Crystal record: SnSiCo6Ge4 (P6/mmm)

SnSiCo6Ge4 was derived from SnCo3Ge2 (P6/mmm; itself a constructed crystal) by replacing 50% of the Sn by Si in an ordered pattern.

Structure relaxed by r2SCAN in the program VASP. Also run on that structure: the hybrid HSE06 (VASP). Relaxed separately: PBEsol (GPAW).

Computing times, on virtual CPUs of a shared AMD EPYC server
Method | k-points | One run
r2SCAN (VASP) | 7×7×4 | not given
r2SCAN (GPAW) | 7×7×4 | 3.8 min on 8 CPUs
PBEsol (GPAW) | 7×7×4 | 2.1 min on 4 CPUs
r2SCAN+rVV10 (VASP) | 7×7×4 | not given
MS-PBEl (VASP) | 7×7×4 | not given
HSE06 (VASP) | 6×6×4 | not given
PBEsol+DMFT (w2dynamics) | 8×8×4 | not given
One run is the wall time to compute the 12-atom cell from scratch, at fixed geometry with those k-points, plus any analysis of its bands, orbitals and charges, which differs between methods. HSE06 (VASP) takes its exact exchange from every second k-point along each axis. DMFT's k-points and times are for primitive cells, which can have fewer atoms, and one run covers its bands and all the iterations of its loop.

A machine-learned potential finds that this structure, once disturbed, distorts and gains at least 13 meV per atom. The properties listed below are for a state with no moment on Co. HSE06 tends to make a metal's bands too wide and its moments too large, so a GGA is often nearer to measurement. The density of states is a broadened average over interpolated bands, and can be 20% or more from the value at the Fermi level itself.

Method | Formation energy (eV/atom) | Volume per atom (Å³) | Density of states within 0.4 eV of E_F (states/eV per atom)
r2SCAN | −0.091 | 13.74 | 0.43
HSE06 | n/a | n/a | 0.20
PBEsol | −0.290 | 13.69 | 0.56

It has no band gap in r2SCAN, and the states at the Fermi level are mainly Co d. It has none in HSE06 either. With 9×9×5 k-points in place of 7×7×4, r2SCAN gives a density of states within 0.4 eV of E_F of 0.49 states/eV per atom. Dynamical mean-field theory (PBEsol+DMFT in w2dynamics; U = 7.3 eV and J = 0.88 eV on Co d) describes the paramagnet at 600 K. Such results depend on U and J. The paramagnet is a Fermi liquid. It has a mass enhancement of 1.3 and no large unscreened d moment.

At 0 K, the machine-learned potential PET-OMat-S finds it unstable, with imaginary vibration at the zone centre (down to 140i cm⁻¹).

The crystal is hexagonal (P6/mmm). Its primitive cell in fractional coordinates:
a, b, c = 4.998, 4.998, 7.621 Å; α, β, γ = 90°, 90°, 120°
Co 0.5 0 0
Co 0.5 0 0.5
Co 0.5 0.5 0
Co 0.5 0.5 0.5
Co 0 0.5 0
Co 0 0.5 0.5
Ge 0.3333 0.6667 0.2503
Ge 0.3333 0.6667 0.7497
Ge 0.6667 0.3333 0.2503
Ge 0.6667 0.3333 0.7497
Si 0 0 0
Sn 0 0 0.5